Relaxed crystal structures

V3PN (Cmcm), relaxed in r2SCAN+rVV10:
{"group": "Cmcm", "cell": {"a": 3.093, "b": 9.622, "c": 7.331}, "sites": [["V", "4c", 0, 0.066, 0.25], ["V", "8f", 0, 0.3652, 0.0508], ["P", "4c", 0, 0.7481, 0.25], ["N", "4a", 0, 0, 0]]}

Ca3NH (P3m1), relaxed in r2SCAN+rVV10:
{"group": "P3m1", "cell": {"a": 3.62, "c": 9.01}, "sites": [["Ca", "1a", 0, 0, 0.5], ["N", "1b", "1/3", "2/3", 0.6335], ["Ca", "1c", "2/3", "1/3", 0.7726], ["H", "1c", "2/3", "1/3", 0.308], ["Ca", "1b", "1/3", "2/3", 0.1525]]}

NaLi3N (P3m1), relaxed in r2SCAN+rVV10:
{"group": "P3m1", "cell": {"a": 3.609, "c": 14.156}, "sites": [["N", "1a", 0, 0, 0.1], ["Li", "1b", "1/3", "2/3", 0.0989], ["Li", "1c", "2/3", "1/3", 0.1004], ["Li", "1a", 0, 0, 0.2354], ["N", "1a", 0, 0, 0.3723], ["Li", "1b", "1/3", "2/3", 0.3694], ["Li", "1c", "2/3", "1/3", 0.3742], ["Li", "1a", 0, 0, 0.506], ["Na", "1b", "1/3", "2/3", 0.7086], ["Na", "1a", 0, 0, 0.9331]]}

Li3TlN (P3m1), relaxed in r2SCAN+rVV10:
{"group": "P3m1", "cell": {"a": 3.617, "c": 12.596}, "sites": [["N", "1a", 0, 0, 0.1], ["Li", "1b", "1/3", "2/3", 0.0721], ["Li", "1c", "2/3", "1/3", 0.1148], ["Li", "1a", 0, 0, 0.2514], ["N", "1a", 0, 0, 0.4033], ["Li", "1b", "1/3", "2/3", 0.3972], ["Li", "1c", "2/3", "1/3", 0.4119], ["Li", "1a", 0, 0, 0.5546], ["Tl", "1b", "1/3", "2/3", 0.7175], ["Tl", "1a", 0, 0, 0.9095]]}

Ca3PtN (Cmcm), relaxed in r2SCAN+rVV10:
{"group": "Cmcm", "cell": {"a": 3.639, "b": 12.486, "c": 9.201}, "sites": [["Ca", "4c", 0, 0.0669, 0.25], ["Ca", "8f", 0, 0.3723, 0.0462], ["Pt", "4c", 0, 0.7461, 0.25], ["N", "4a", 0, 0, 0]]}

Ba3PtN (Cmcm), relaxed in r2SCAN:
{"group": "Cmcm", "cell": {"a": 4.119, "b": 13.85, "c": 10.419}, "sites": [["Ba", "4c", 0, 0.0724, 0.25], ["Ba", "8f", 0, 0.3713, 0.0527], ["Pt", "4c", 0, 0.7417, 0.25], ["N", "4a", 0, 0, 0]]}

Ba3PtN (Cmcm), relaxed in PBEsol:
{"group": "Cmcm", "cell": {"a": 4.02, "b": 13.722, "c": 10.203}, "sites": [["Ba", "4c", 0, 0.0715, 0.25], ["Ba", "8f", 0, 0.3695, 0.0508], ["Pt", "4c", 0, 0.7423, 0.25], ["N", "4a", 0, 0, 0]]}

Li3MgN (P-3m1), relaxed in r2SCAN:
{"group": "P-3m1", "cell": {"a": 3.536, "c": 13.963}, "sites": [["Mg", "2d", "1/3", "2/3", 0.0622], ["N", "2d", "1/3", "2/3", 0.9011], ["Li", "2c", 0, 0, 0.1593], ["Li", "2d", "1/3", "2/3", 0.7457], ["Li", "2d", "1/3", "2/3", 0.408]]}

NaLi3N (P-3m1), relaxed in r2SCAN+rVV10:
{"group": "P-3m1", "cell": {"a": 3.454, "c": 13.942}, "sites": [["N", "2d", "1/3", "2/3", 0.1118], ["Li", "2c", 0, 0, 0.1158], ["Li", "2d", "1/3", "2/3", 0.963], ["Li", "2d", "1/3", "2/3", 0.8083], ["Na", "2d", "1/3", "2/3", 0.3885]]}

NaLi3N (R3m), relaxed in r2SCAN+rVV10:
{"group": "R3m", "cell": {"a": 3.597, "c": 21.618}, "sites": [["N", "3a", 0, 0, 0], ["Li", "3a", 0, 0, 0.0873], ["Li", "3a", 0, 0, 0.3334], ["Li", "3a", 0, 0, 0.6657], ["Na", "3a", 0, 0, 0.8897]]}
